Relaxed point defects in PdSeO3 (P21/m)

Each is one defect in a periodic cell, named by the atoms that it adds and removes. Nearby atoms may have rearranged, and its site needn't be the most stable one. Unless it was free, the lattice is the bulk crystal's, which may come from another functional.

One Pd vacancy (O36Pd11Se12, charge -2), loosely relaxed in r2SCAN+rVV10:
59
Lattice="6.2956 -6.3848 4.2393 6.2956 6.3848 4.2393 -5.7106 -6.3848 7.3552" pbc="T T T"
Se 2.01 -1.63 1.781
O 1.878 -0.246 2.802
O 1.961 -2.922 2.947
Pd 0.203 -3.197 3.872
Pd 6.285 3.191 4.252
O -1.554 -3.479 4.866
O 0.59 -1.583 5.01
O 4.594 -3.387 5.242
O 4.403 -6.069 5.282
O 4.583 0.227 5.287
O 4.547 2.912 5.272
O 6.746 -1.585 5.399
O 6.676 4.695 5.488
Se 2.285 -1.606 5.647
Se -1.759 -4.833 5.881
Se 8.436 -1.585 6.035
Se 4.338 -4.759 6.26
Se 4.388 1.579 6.307
O -0.085 -4.796 6.585
O 2.065 -6.613 6.744
O 2.062 -2.952 6.663
O 2.115 -0.266 6.682
O 6.084 -4.775 6.932
O 6.093 1.594 6.929
O 8.236 -2.936 7.052
O 8.254 -0.241 7.06
Pd 0.337 -6.394 7.74
Pd 0.361 -3.182 7.733
Pd 0.409 -0.016 7.759
Pd 6.471 -6.371 8.069
Pd 6.52 -3.204 8.094
Pd 6.542 0.006 8.088
O -1.374 -6.144 8.77
O -1.355 -3.45 8.775
O 0.786 -7.981 8.901
O 0.797 -1.612 8.895
O 4.765 -6.121 9.145
O 4.816 0.226 9.088
O 4.82 -3.435 9.164
O 6.966 -1.59 9.245
Se 2.492 -7.964 9.521
Se 2.543 -1.627 9.569
Se -1.557 -4.8 9.794
Se 8.64 -1.552 9.95
Se 4.595 -4.781 10.18
O 0.204 -11.079 10.342
O 0.135 -4.799 10.429
O 2.296 -6.612 10.541
O 2.473 -0.314 10.543
O 2.333 -9.297 10.558
O 2.287 -2.997 10.59
O 6.289 -4.804 10.819
O 8.434 -2.909 10.963
Pd 0.595 -9.575 11.579
Pd 0.585 -6.384 11.592
Pd 6.675 -3.188 11.956
O 4.919 -3.466 12.882
O 5.003 -6.143 13.029
Se 4.871 -4.758 14.048

One Se vacancy (O36Pd12Se11, charge -4), loosely relaxed in r2SCAN+rVV10:
59
Lattice="6.2956 -6.3848 4.2393 6.2956 6.3848 4.2393 -5.7106 -6.3848 7.3552" pbc="T T T"
Se 2.148 -1.435 1.864
O 2 -2.777 2.9
O 1.942 -0.108 2.914
Pd 0.244 -3.136 3.993
Pd 6.227 -3.216 4.229
Pd 6.312 0.049 4.36
Pd 6.311 3.143 4.359
O -1.457 -3.448 4.909
O 0.679 -1.492 5.135
O 4.528 -6.13 5.281
O 4.522 -3.455 5.276
O 6.761 -1.706 5.445
O 6.767 4.9 5.442
O 4.66 2.943 5.548
O 4.662 0.248 5.555
Se 2.398 -1.427 5.74
Se 8.44 -1.752 6.103
Se -1.726 -4.791 6.277
O 0.246 -4.79 6.343
Se 4.317 -4.791 6.308
Se 4.478 1.598 6.585
O 2.382 -6.814 6.793
O 2.38 -2.76 6.792
O 2.105 -0.112 6.789
O 6.008 -4.786 6.95
O 8.292 -0.405 7.133
O 6.194 1.597 7.136
O 8.24 -3.075 7.158
Pd 0.464 -6.364 7.509
Pd 0.461 -3.213 7.506
O -1.458 -6.112 7.615
O -1.459 -3.465 7.613
Pd 6.495 -6.346 8.152
Pd 6.496 -3.227 8.154
Pd 6.541 -0.055 8.233
Pd 12.525 0.025 8.465
O 0.719 -7.957 8.84
O 0.713 -1.622 8.837
O 4.716 -6.134 9.125
O 4.717 -3.444 9.122
O 4.841 0.25 9.156
O 6.979 -1.697 9.376
Se 2.412 -8.013 9.516
Se 2.408 -1.566 9.509
Se 8.697 -1.764 9.981
Se 4.487 -4.788 10.139
O 0.002 -11.172 10.393
O 2.171 -9.38 10.5
O 2.165 -0.192 10.483
O 2.277 -6.682 10.558
O 2.277 -2.891 10.56
O 0.203 -4.789 10.676
O 6.168 -4.788 10.808
O 8.405 -3.076 11.033
Pd 6.607 -6.384 11.968
Pd 6.609 -3.192 11.967
O 4.841 -6.135 12.943
O 4.841 -3.446 12.937
Se 4.626 -4.788 13.965

One Se vacancy (O36Pd12Se11, charge -3, atomic moments summing to 0.9 μB), loosely relaxed in r2SCAN+rVV10:
59
Lattice="6.2956 -6.3848 4.2393 6.2956 6.3848 4.2393 -5.7106 -6.3848 7.3552" pbc="T T T"
Se 2.125 -1.463 1.872
O 1.966 -2.806 2.902
O 1.929 -0.125 2.908
Pd 0.229 -3.143 3.989
Pd 6.254 -3.209 4.232
Pd 6.288 0.062 4.317
Pd 6.288 3.131 4.315
O -1.458 -3.429 4.968
O 0.675 -1.507 5.124
O 4.552 -6.133 5.277
O 4.545 -3.456 5.272
O 6.754 -1.685 5.435
O 6.76 4.875 5.433
O 4.636 0.251 5.505
O 4.632 2.943 5.497
Se 2.389 -1.439 5.729
Se 8.417 -1.729 6.11
Se -1.718 -4.785 6.177
O 0.252 -4.787 6.326
Se 4.337 -4.793 6.299
Se 4.44 1.6 6.517
O 2.343 -6.794 6.77
O 2.345 -2.776 6.774
O 2.097 -0.127 6.779
O 6.019 -4.788 6.962
O 8.258 -0.38 7.133
O 6.143 1.6 7.128
O 8.224 -3.061 7.155
Pd 0.466 -6.318 7.527
Pd 0.466 -3.254 7.524
O -1.4 -6.011 7.737
O -1.402 -3.563 7.733
Pd 6.492 -6.351 8.154
Pd 6.49 -3.225 8.155
Pd 6.525 -0.045 8.226
Pd 12.552 0.013 8.469
O 0.721 -7.936 8.84
O 0.721 -1.64 8.84
O 4.733 -6.135 9.147
O 4.731 -3.447 9.146
O 4.842 0.237 9.213
O 6.97 -1.682 9.361
Se 2.414 -7.981 9.512
Se 2.415 -1.598 9.51
Se 8.683 -1.747 9.966
Se 4.503 -4.791 10.163
O 0.049 -11.174 10.403
O 2.201 -9.342 10.512
O 2.268 -6.64 10.531
O 2.271 -2.935 10.533
O 2.199 -0.23 10.5
O 0.156 -4.788 10.622
O 6.188 -4.788 10.833
O 8.394 -3.057 11.019
Pd 6.618 -6.389 11.98
Pd 6.618 -3.187 11.978
O 4.866 -6.142 12.967
O 4.866 -3.443 12.963
Se 4.668 -4.791 13.986

One interstitial O atom (O37Pd12Se12, charge -2), loosely relaxed in r2SCAN+rVV10:
61
Lattice="6.2956 -6.3848 4.2393 6.2956 6.3848 4.2393 -5.7106 -6.3848 7.3552" pbc="T T T"
Se 2.081 -1.599 1.741
O 1.873 -2.942 2.766
O 1.875 -0.248 2.758
Pd 0.153 -3.244 3.783
Pd 6.327 -3.128 4.315
Pd 6.328 -0.061 4.315
O -1.576 -3.617 4.742
O 0.546 -1.596 4.89
O 4.515 -3.384 5.238
O 4.515 0.182 5.243
O 4.587 -6.075 5.266
O 4.58 2.873 5.26
O 6.684 4.787 5.327
O 6.748 -1.594 5.541
Se 2.218 -1.597 5.579
Se -1.711 -4.877 5.887
Se 8.492 -1.59 6.101
Se 4.362 -4.72 6.276
Se 4.358 1.522 6.276
O -0.055 -4.834 6.556
O 2.017 -2.942 6.6
O 2.015 -0.252 6.6
O 2.157 -6.632 6.739
O 6.069 -4.7 6.904
O 6.064 1.506 6.908
O 8.285 -2.94 7.14
O 8.282 -0.24 7.139
Pd 0.333 -3.223 7.692
Pd 0.413 -6.477 7.793
Pd 6.455 -6.332 8.021
Pd 6.54 -3.151 8.123
Pd 6.538 -0.043 8.125
O -1.343 -6.219 8.811
O -1.314 -3.522 8.821
O 0.759 -1.6 8.84
O 0.821 -7.985 8.907
O 4.719 -5.969 8.972
O 4.798 -3.325 9.141
O 4.795 0.125 9.144
O 6.998 -1.597 9.296
Se 2.441 -1.599 9.471
Se -1.5 -4.873 9.828
Se 8.695 -1.598 9.992
Se 4.582 -4.71 10.119
Se 3.201 -7.983 10.151
O 0.212 -11.087 10.461
O 0.207 -4.876 10.459
O 2.277 -2.941 10.509
O 2.276 -0.25 10.5
O 6.234 -4.752 10.796
O 2.469 -9.357 11.008
O 4.628 -7.976 10.993
O 2.467 -6.602 10.999
O 8.45 -2.945 10.98
Pd 0.583 -12.725 11.565
Pd 0.578 -3.238 11.565
Pd 6.625 -6.364 11.934
Pd 6.708 -3.109 12.031
O 4.95 -3.37 13.047
O 4.988 -6.064 13.077
Se 4.798 -4.708 14.076

One interstitial O atom (O37Pd12Se12, charge -1, atomic moments summing to 0.9 μB), loosely relaxed in r2SCAN+rVV10:
61
Lattice="6.2956 -6.3848 4.2393 6.2956 6.3848 4.2393 -5.7106 -6.3848 7.3552" pbc="T T T"
Se 2.069 -1.597 1.736
O 1.868 -2.943 2.758
O 1.869 -0.245 2.75
Pd 0.158 -3.244 3.788
Pd 6.328 -3.135 4.333
Pd 6.326 -0.057 4.329
O -1.563 -3.625 4.769
O 0.552 -1.597 4.891
O 4.52 -3.382 5.239
O 4.519 0.182 5.243
O 4.586 -6.074 5.261
O 4.579 2.873 5.254
O 6.675 4.787 5.32
O 6.745 -1.594 5.55
Se 2.214 -1.598 5.599
Se -1.724 -4.893 5.892
Se 8.488 -1.592 6.12
Se 4.363 -4.722 6.275
Se 4.358 1.525 6.274
O -0.061 -4.854 6.594
O 2.007 -2.946 6.616
O 2.003 -0.248 6.613
O 2.157 -6.627 6.705
O 6.067 -4.704 6.909
O 6.062 1.511 6.911
O 8.278 -0.237 7.147
O 8.282 -2.943 7.151
Pd 0.324 -3.22 7.704
Pd 0.437 -6.469 7.775
Pd 6.456 -6.335 8.024
Pd 6.531 -3.154 8.12
Pd 6.528 -0.039 8.12
O 0.863 -7.985 8.829
O -1.309 -6.227 8.797
O -1.323 -3.527 8.825
O 0.745 -1.6 8.84
O 4.731 -5.962 8.999
O 4.8 -3.313 9.152
O 4.798 0.112 9.156
O 6.995 -1.596 9.286
Se 2.435 -1.599 9.468
Se -1.494 -4.88 9.826
Se 8.687 -1.596 9.951
Se 4.569 -4.694 10.124
Se 3.187 -7.983 10.18
O 0.211 -11.081 10.463
O 0.206 -4.881 10.46
O 2.27 -2.943 10.501
O 2.27 -0.249 10.495
O 6.228 -4.733 10.833
O 4.647 -7.977 10.947
O 8.452 -2.948 10.946
O 2.468 -9.36 11.017
O 2.464 -6.6 11.005
Pd 0.58 -12.729 11.561
Pd 0.576 -3.236 11.561
Pd 6.617 -6.364 11.945
Pd 6.73 -3.116 12.013
O 4.985 -3.363 13.034
O 4.977 -6.062 13.08
Se 4.805 -4.702 14.072

One interstitial Pd atom (O36Pd13Se12, charge +2), loosely relaxed in r2SCAN+rVV10:
61
Lattice="6.2956 -6.3848 4.2393 6.2956 6.3848 4.2393 -5.7106 -6.3848 7.3552" pbc="T T T"
Se 2.129 -1.597 1.726
O 1.944 -2.959 2.738
O 1.942 -0.23 2.733
Pd 0.294 -3.201 3.835
Pd 0.293 0.009 3.834
Pd 6.297 -3.191 4.271
Pd 6.3 -0.006 4.271
O 0.822 -1.595 4.923
O -1.397 -3.333 5
O 4.59 -6.155 5.28
O 4.571 -3.458 5.288
O 4.576 0.256 5.293
O 4.591 2.955 5.277
O 6.727 -1.599 5.429
O 6.718 4.788 5.354
Se 2.417 -1.595 5.798
Se -1.723 -4.775 5.958
Se 8.412 -1.598 6.106
Se 4.389 -4.815 6.304
Se 4.393 1.617 6.303
Pd -1.104 -1.599 6.399
O -0.046 -4.82 6.63
O 2.09 -6.636 6.741
O 2.072 -2.944 6.785
O 2.067 -0.245 6.782
O 6.09 -4.79 6.95
O 6.092 1.596 6.953
O 8.213 -2.946 7.124
O 8.21 -0.245 7.117
Pd 0.384 -6.417 7.78
Pd 0.352 -3.237 7.8
Pd 6.492 -3.203 8.121
Pd 6.493 0.007 8.122
O -1.335 -6.177 8.796
O -1.369 -3.486 8.789
O 0.797 -7.983 8.948
O 0.754 -1.597 8.912
O 4.75 -3.541 9.104
O 4.753 0.339 9.111
O 4.895 -6.25 9.238
O 6.889 -1.598 9.287
Se 2.493 -1.594 9.526
Se 2.523 -7.986 9.601
Se -1.549 -4.841 9.828
Se 8.584 -1.598 9.954
Se 4.567 -4.807 10.193
O 0.15 -11.155 10.446
O 0.154 -4.81 10.445
O 2.285 -2.953 10.521
O 2.281 -0.23 10.514
O 2.312 -9.343 10.607
O 2.314 -6.625 10.605
O 6.242 -4.76 10.871
O 8.383 -2.942 10.983
Pd 0.578 -3.198 11.579
Pd 6.643 -6.343 12.039
Pd 6.677 -3.166 12.021
O 4.924 -6.099 13.034
O 4.955 -3.407 13.032
Se 4.743 -4.74 14.068
Pd 6.871 -6.381 15.818

One interstitial Pd atom (O36Pd13Se12, charge +1, atomic moments summing to 1 μB), loosely relaxed in r2SCAN+rVV10:
61
Lattice="6.2956 -6.3848 4.2393 6.2956 6.3848 4.2393 -5.7106 -6.3848 7.3552" pbc="T T T"
Se 2.14 -1.596 1.753
O 1.955 -2.952 2.769
O 1.951 -0.234 2.763
Pd 0.279 -3.206 3.836
Pd 0.277 0.014 3.836
Pd 6.295 -6.383 4.24
Pd 6.296 3.187 4.24
Pd 6.291 -3.192 4.266
Pd 6.295 -0.005 4.267
O 0.753 -1.596 4.948
O -1.423 -3.39 4.955
O 4.591 -6.153 5.293
O 4.569 -3.456 5.295
O 4.573 0.251 5.299
O 4.59 2.949 5.287
O 6.728 -1.599 5.421
O 6.732 4.787 5.375
Se 2.39 -1.597 5.76
Se -1.711 -4.798 5.95
Se 8.416 -1.598 6.086
Se 4.39 -4.808 6.312
Se 4.392 1.609 6.311
O -0.04 -4.811 6.627
O 2.096 -6.637 6.736
O 2.081 -2.942 6.757
O 2.079 -0.249 6.753
O 6.093 -4.781 6.95
O 6.094 1.587 6.951
O 8.221 -2.943 7.108
O 8.218 -0.246 7.101
Pd 0.387 -6.41 7.781
Pd 0.371 -3.224 7.794
Pd 6.506 -3.196 8.12
Pd 6.506 0.003 8.121
O -1.335 -6.16 8.796
O -1.354 -3.465 8.799
O 0.785 -7.983 8.935
O 0.779 -1.597 8.913
O 4.767 -3.491 9.116
O 4.768 0.294 9.122
O 4.871 -6.192 9.197
O 6.906 -1.597 9.281
Se 2.501 -1.595 9.54
Se 2.531 -7.987 9.599
Se -1.542 -4.823 9.825
Se 8.598 -1.597 9.953
Se 4.582 -4.779 10.188
O 0.149 -11.165 10.46
O 0.154 -4.802 10.459
O 2.299 -2.948 10.545
O 2.297 -0.237 10.539
O 2.302 -9.351 10.6
Pd 4.997 -7.982 10.617
O 2.304 -6.62 10.597
O 6.252 -4.768 10.867
O 8.391 -2.939 10.979
Pd 6.666 -6.355 12.034
Pd 6.68 -3.17 12.022
O 4.942 -6.121 13.045
O 4.955 -3.428 13.031
Se 4.748 -4.759 14.067

One interstitial Se atom (O36Pd12Se13, charge +2), loosely relaxed in r2SCAN+rVV10:
61
Lattice="6.2956 -6.3848 4.2393 6.2956 6.3848 4.2393 -5.7106 -6.3848 7.3552" pbc="T T T"
Se 2.12 -1.54 1.783
O 1.692 -0.08 2.729
O 1.962 -2.797 2.878
Pd 0.228 -3.17 3.872
O -1.478 -3.444 4.882
O 0.616 -1.57 5.028
O 4.636 -6.148 5.151
O 4.634 -3.427 5.151
O 6.757 -1.585 5.337
O 4.637 0.249 5.271
O 4.632 2.938 5.267
O 6.752 4.782 5.334
Se 7.654 -4.79 5.496
Se 2.327 -1.522 5.656
Se -1.658 -4.794 5.904
Se 8.42 -1.655 6.025
Se 4.183 -4.787 6.093
Se 4.441 1.595 6.298
O 0.041 -4.791 6.546
O 2.172 -6.68 6.658
O 2.172 -2.893 6.656
O 2.133 -0.198 6.699
O 7.991 -3.112 6.973
O 6.142 1.595 6.959
O 8.262 -0.391 7.114
O 5.565 -4.786 7.231
Pd 0.459 -6.389 7.698
Pd 0.46 -3.19 7.694
Pd 0.426 -0.003 7.745
Pd 6.527 -0.023 8.111
Pd 6.296 -6.392 8.173
Pd 6.301 -3.183 8.177
O -1.244 -6.152 8.748
O -1.244 -3.43 8.739
O 0.869 -7.968 8.877
O 0.867 -1.61 8.874
O 4.82 0.239 9.123
O 6.919 -1.62 9.269
O 4.712 -6.18 9.354
O 4.714 -3.394 9.355
Se 2.562 -7.931 9.506
Se 2.56 -1.647 9.5
Se -1.457 -4.788 9.739
Se 8.628 -1.667 9.898
O 0.199 -11.17 10.349
Se 4.546 -4.787 10.329
O 0.226 -4.789 10.424
O 2.374 -9.306 10.519
O 2.368 -0.265 10.505
O 2.337 -6.618 10.565
O 2.336 -2.95 10.571
O 6.275 -4.788 10.871
O 8.432 -2.987 10.944
Pd 0.635 -9.535 11.488
Pd 0.638 -0.033 11.489
Pd 0.623 -6.369 11.572
Pd 0.618 -3.205 11.571
Pd 6.723 -3.19 11.985
O 4.984 -6.159 13.014
O 4.981 -3.42 13.004
Se 4.759 -4.785 13.988

One interstitial Se atom (O36Pd12Se13, charge +1, atomic moments summing to 0.8 μB), loosely relaxed in r2SCAN+rVV10:
61
Lattice="6.2956 -6.3848 4.2393 6.2956 6.3848 4.2393 -5.7106 -6.3848 7.3552" pbc="T T T"
Se 2.171 -1.654 1.93
O 1.944 -3.052 2.868
O 1.904 -0.387 3.034
Pd 0.21 -3.226 3.879
O -1.538 -3.406 4.854
O 0.628 -1.663 5.092
O 4.638 -6.193 5.228
O 4.613 -3.483 5.222
O 4.581 0.299 5.202
O 6.681 -1.544 5.28
O 4.61 2.987 5.262
O 6.801 4.778 5.441
Se 7.938 -4.541 5.492
Se 2.353 -1.593 5.682
Se -1.704 -4.736 5.9
Se 8.352 -1.574 5.91
Se 4.272 -4.843 6.202
Se 4.378 1.623 6.253
O -0.005 -4.712 6.54
O 2.1 -6.633 6.603
O 2.21 -2.933 6.723
O 2.155 -0.241 6.698
O 7.981 -3.075 6.885
O 6.067 1.591 6.93
O 8.196 -0.358 7.048
O 5.813 -4.851 7.143
Pd 0.397 -6.33 7.66
Pd 0.481 -3.158 7.738
Pd 0.454 -0.021 7.757
Pd 6.346 -3.22 8.148
Pd 6.462 -0.013 8.073
Pd 6.408 -6.473 8.211
O -1.282 -6.068 8.728
O 0.786 -7.928 8.802
O -1.23 -3.325 8.76
O 0.921 -1.593 8.922
O 4.789 0.283 9.133
O 6.872 -1.604 9.227
O 4.725 -6.193 9.267
O 4.729 -3.451 9.292
Se 2.484 -7.89 9.416
Se 2.603 -1.615 9.582
Se -1.487 -4.705 9.731
Se 8.574 -1.624 9.855
Se 4.557 -4.833 10.278
O 0.197 -11.223 10.401
O 2.283 -9.253 10.411
O 0.224 -4.711 10.406
O 2.285 -6.574 10.485
O 2.373 -2.934 10.628
O 2.401 -0.246 10.592
O 6.276 -4.826 10.856
O 8.382 -2.946 10.901
Pd 0.561 -9.538 11.474
Pd 0.579 -6.312 11.514
Pd 0.636 -3.166 11.611
Pd 0.674 -0.038 11.594
Pd 6.684 -3.198 11.959
O 4.998 -6.204 13.006
O 4.986 -3.483 13.029
Se 4.782 -4.853 14.016

One interstitial Se atom (O36Pd12Se13, charge +3, atomic moments summing to 0.8 μB), loosely relaxed in r2SCAN+rVV10:
61
Lattice="6.2956 -6.3848 4.2393 6.2956 6.3848 4.2393 -5.7106 -6.3848 7.3552" pbc="T T T"
Se 2.155 -1.601 1.713
O 1.976 -2.971 2.715
O 1.969 -0.219 2.701
Pd 0.335 -3.198 3.821
Pd 0.339 -0.006 3.824
Pd 6.296 6.378 4.239
Pd 6.267 -3.197 4.261
Pd 6.261 0.007 4.255
O 0.907 -1.601 4.862
O -1.323 -3.246 5.03
O 4.58 -6.182 5.262
O 4.557 -3.476 5.307
O 4.552 0.276 5.303
O 4.574 2.98 5.253
O 6.674 -1.592 5.402
O 6.736 4.781 5.366
Se 2.488 -1.596 5.838
Se -1.729 -4.733 5.976
Se 8.355 -1.594 6.084
Se 4.381 -4.854 6.296
Se 4.377 1.656 6.291
Se -0.956 -1.573 6.524
O -0.048 -4.778 6.634
O 2.05 -6.63 6.709
O 2.102 -2.945 6.802
O 2.091 -0.244 6.798
O 6.08 1.622 6.945
O 6.084 -4.823 6.951
O 8.162 -2.945 7.098
O 8.164 -0.24 7.095
Pd 0.35 -6.386 7.748
Pd 0.382 -3.214 7.828
Pd 6.465 -3.229 8.113
Pd 6.462 0.028 8.109
O -1.367 -6.122 8.753
O -1.359 -3.438 8.798
O 0.725 -7.975 8.898
O 0.832 -1.601 8.987
O 4.728 -3.645 9.101
O 4.726 0.419 9.099
O 4.997 -6.368 9.315
O 6.84 -1.599 9.257
Se 2.413 -7.976 9.534
Se 2.568 -1.602 9.608
Se -1.565 -4.813 9.819
Se 8.539 -1.596 9.924
Se 4.564 -4.846 10.242
O 0.14 -11.174 10.448
O 0.132 -4.789 10.436
O 2.25 -6.617 10.547
O 2.252 -9.33 10.551
O 2.331 -2.97 10.581
O 2.327 -0.231 10.577
O 6.244 -4.797 10.894
O 8.346 -2.937 10.96
Pd 0.582 -3.195 11.589
Pd 6.647 -3.185 11.999
Pd 6.676 -6.365 12.083
O 4.929 -3.463 13.001
O 4.942 -6.143 13.068
Se 4.735 -4.761 14.082

O in place of one Pd atom (O37Pd11Se12, charge -2), loosely relaxed in r2SCAN+rVV10:
60
Lattice="6.2956 -6.3848 4.2393 6.2956 6.3848 4.2393 -5.7106 -6.3848 7.3552" pbc="T T T"
Se 1.986 -1.62 1.737
O 1.829 -0.224 2.726
O 1.951 -2.893 2.931
Pd 0.204 -3.186 3.862
Pd 6.301 -3.106 4.269
Pd 6.29 0.014 4.253
O -1.549 -3.47 4.859
O 0.573 -1.552 4.984
O 4.227 -5.915 5.197
O 4.542 -3.289 5.288
O 4.577 0.227 5.307
O 4.544 2.913 5.266
O 6.659 4.661 5.419
O 6.757 -1.508 5.48
Se 2.25 -1.59 5.657
Se -1.778 -4.852 5.829
Se 8.446 -1.585 6.069
Se 4.263 -4.674 6.265
Se 4.407 1.589 6.313
O -0.131 -4.825 6.589
O 1.992 -2.962 6.629
O 2.092 -0.282 6.734
O 2.048 -6.634 6.785
O 6.041 -4.752 6.906
O 6.121 1.594 6.92
O 8.225 -2.952 7.059
O 8.323 -0.265 7.14
Pd 0.318 -3.2 7.738
Pd 0.312 -6.412 7.761
Pd 0.412 -0.045 7.835
Pd 6.448 -6.351 8.029
Pd 6.516 -3.212 8.102
Pd 6.575 0.01 8.094
O -1.419 -6.181 8.756
O -1.398 -3.479 8.771
O 0.79 -7.985 8.934
O 0.799 -1.661 8.946
O 4.82 0.237 9.007
O 4.778 -6.124 9.158
O 4.854 -3.451 9.225
O 6.974 -1.597 9.262
Se 2.508 -7.933 9.545
Se 2.613 -1.841 9.491
Se -1.601 -4.837 9.778
Se 8.635 -1.565 9.988
Se 4.622 -4.811 10.216
O 0.325 -11.029 10.438
O 0.086 -4.842 10.406
O 2.292 -6.569 10.546
O 2.258 -3.21 10.483
O 2.376 -9.235 10.609
O 2.82 -0.652 10.583
O 6.306 -4.834 10.887
O 8.424 -2.929 10.991
O 0.773 -12.11 11.085
Pd 0.571 -3.258 11.572
Pd 6.695 -3.212 12.018
O 4.929 -3.466 12.964
O 4.99 -6.161 13.117
Se 4.641 -4.767 14.03

O in place of one Pd atom (O37Pd11Se12, charge -1, atomic moments summing to 0.9 μB), loosely relaxed in r2SCAN+rVV10:
60
Lattice="6.2956 -6.3848 4.2393 6.2956 6.3848 4.2393 -5.7106 -6.3848 7.3552" pbc="T T T"
Se 1.98 -1.616 1.734
O 1.847 -0.24 2.751
O 1.957 -2.929 2.883
Pd 0.21 -3.211 3.837
Pd 6.318 -3.116 4.337
O -1.528 -3.502 4.86
O 0.577 -1.578 4.963
O 4.279 -5.913 5.254
O 4.595 -3.267 5.345
O 4.582 0.229 5.271
O 4.547 2.911 5.271
O 6.644 4.699 5.435
O 6.764 -1.512 5.452
Se 2.257 -1.593 5.624
Se -1.736 -4.874 5.846
Se 8.467 -1.59 6.056
Se 4.293 -4.663 6.319
Se 4.401 1.574 6.3
O -0.076 -4.852 6.578
O 2.023 -2.957 6.61
O 2.077 -0.27 6.686
O 2.082 -6.654 6.805
O 6.054 -4.753 6.926
O 6.115 1.571 6.911
O 8.243 -2.942 7.055
O 8.322 -0.248 7.096
Pd 0.342 -3.223 7.704
Pd 0.344 -6.424 7.77
Pd 0.397 -0.037 7.761
Pd 6.454 -6.365 8.036
Pd 6.534 -3.197 8.104
Pd 6.581 0 8.087
O -1.374 -3.486 8.739
O -1.385 -6.186 8.763
O 0.808 -8.011 8.938
O 0.787 -1.65 8.859
O 4.844 0.196 9.042
O 4.771 -6.113 9.144
O 4.85 -3.424 9.193
O 6.996 -1.592 9.261
Se 2.553 -1.723 9.468
Se 2.509 -7.982 9.576
Se -1.567 -4.828 9.768
Se 8.648 -1.579 9.998
Se 4.604 -4.783 10.178
O 0.121 -4.813 10.405
O 2.556 -0.39 10.424
O 2.269 -3.045 10.532
O 0.198 -11.114 10.595
O 2.339 -9.295 10.641
O 2.312 -6.605 10.555
O 6.292 -4.81 10.855
O 8.41 -2.953 10.989
O 0.544 -12.257 11.218
Pd 0.59 -6.363 11.591
Pd 0.563 -3.211 11.578
Pd 6.702 -3.221 12.014
O 5.003 -6.167 13.104
O 4.991 -3.474 13.075
Se 4.639 -4.815 14.026

O in place of one Se atom (O37Pd12Se11, charge -2), loosely relaxed in r2SCAN+rVV10:
60
Lattice="6.2956 -6.3848 4.2393 6.2956 6.3848 4.2393 -5.7106 -6.3848 7.3552" pbc="T T T"
Se 2.133 -1.492 1.874
O 1.952 -2.866 2.882
O 1.939 -0.182 2.939
Pd 0.223 -3.171 3.896
Pd 6.289 -6.364 4.251
Pd 6.288 -3.214 4.252
O -1.526 -3.435 4.863
O 0.636 -1.573 5.073
O 4.577 -6.135 5.31
O 4.573 -3.451 5.303
O 6.769 -1.68 5.448
O 4.66 0.232 5.369
O 4.657 2.946 5.361
O 6.768 4.867 5.442
Se 2.334 -1.539 5.726
Se -1.74 -4.794 5.887
Se 8.431 -1.698 6.118
Se 4.369 -4.79 6.33
Se 4.42 1.592 6.337
O 0.007 -4.79 6.438
O 2.181 -6.688 6.754
O 2.177 -2.88 6.753
O 2.084 -0.204 6.754
O 6.058 -4.786 6.984
O 6.128 1.594 7.019
O 8.249 -0.318 7.118
O 8.243 -3.001 7.191
Pd 0.357 -6.343 7.668
Pd 0.354 -3.235 7.667
Pd 6.522 -0.024 8.137
Pd 6.498 -6.363 8.161
Pd 6.502 -3.213 8.164
O -1.495 -5.976 8.269
O -1.5 -3.606 8.264
O 0.738 -7.941 8.916
O 0.733 -1.635 8.912
O -1.653 -4.79 9.054
O 4.773 0.229 9.106
O 4.756 -6.132 9.162
O 4.755 -3.444 9.155
O 6.936 -1.619 9.316
Se 2.451 -7.997 9.522
Se 2.447 -1.581 9.516
Se 8.633 -1.648 9.971
Se 4.529 -4.785 10.18
O 0.092 -11.174 10.428
O 2.257 -9.367 10.524
O 2.252 -0.209 10.514
O 2.385 -6.678 10.575
O 0.391 -4.793 10.607
O 2.382 -2.897 10.571
O 6.216 -4.786 10.861
O 8.385 -2.98 11.004
Pd 0.687 -6.339 11.661
Pd 0.684 -3.245 11.657
Pd 6.632 -6.402 12.001
Pd 6.635 -3.173 12.004
O 4.898 -6.141 13.004
O 4.899 -3.443 13.002
Se 4.702 -4.791 14.025

O in place of one Se atom (O37Pd12Se11, charge -1, atomic moments summing to 0.9 μB), loosely relaxed in r2SCAN+rVV10:
60
Lattice="6.2956 -6.3848 4.2393 6.2956 6.3848 4.2393 -5.7106 -6.3848 7.3552" pbc="T T T"
Se 2.125 -1.521 1.854
O 1.923 -2.894 2.853
O 1.904 -0.202 2.892
Pd 0.21 -3.178 3.894
Pd 6.293 -3.206 4.238
O -1.525 -3.438 4.889
O 0.627 -1.583 5.061
O 4.586 -6.141 5.292
O 4.582 -3.448 5.287
O 4.633 0.241 5.339
O 4.631 2.943 5.332
O 6.753 -1.631 5.394
O 6.754 4.821 5.39
Se 2.324 -1.551 5.713
Se -1.723 -4.792 5.916
Se 8.421 -1.668 6.094
Se 4.37 -4.793 6.308
Se 4.404 1.595 6.326
O 0.014 -4.791 6.474
O 2.168 -6.681 6.742
O 2.166 -2.891 6.742
O 2.082 -0.217 6.745
O 6.048 -4.788 6.985
O 6.097 1.596 7.004
O 8.205 -2.981 7.139
O 8.217 -0.29 7.086
Pd 0.381 -6.338 7.699
Pd 0.378 -3.241 7.696
Pd 6.483 -6.374 8.149
Pd 6.485 -3.201 8.148
Pd 6.509 -0.012 8.135
O -1.426 -5.979 8.423
O -1.43 -3.609 8.417
O 0.758 -7.943 8.916
O 0.754 -1.635 8.912
O 4.773 0.236 9.131
O 4.762 -6.133 9.178
O -1.57 -4.792 9.201
O 4.762 -3.444 9.172
O 6.925 -1.608 9.302
Se 2.464 -7.995 9.525
Se 2.461 -1.584 9.519
Se 8.622 -1.638 9.954
Se 4.545 -4.786 10.196
O 0.117 -11.174 10.435
O 2.273 -9.358 10.528
O 2.268 -0.216 10.516
O 2.355 -6.666 10.576
O 0.404 -4.791 10.568
O 2.354 -2.909 10.575
O 6.234 -4.787 10.867
O 8.382 -2.969 10.989
Pd 0.583 -12.758 11.591
Pd 0.634 -6.341 11.615
Pd 0.634 -3.239 11.612
Pd 6.64 -6.403 12.001
Pd 6.643 -3.173 12.004
O 4.917 -6.142 13.02
O 4.917 -3.442 13.015
Se 4.719 -4.79 14.036
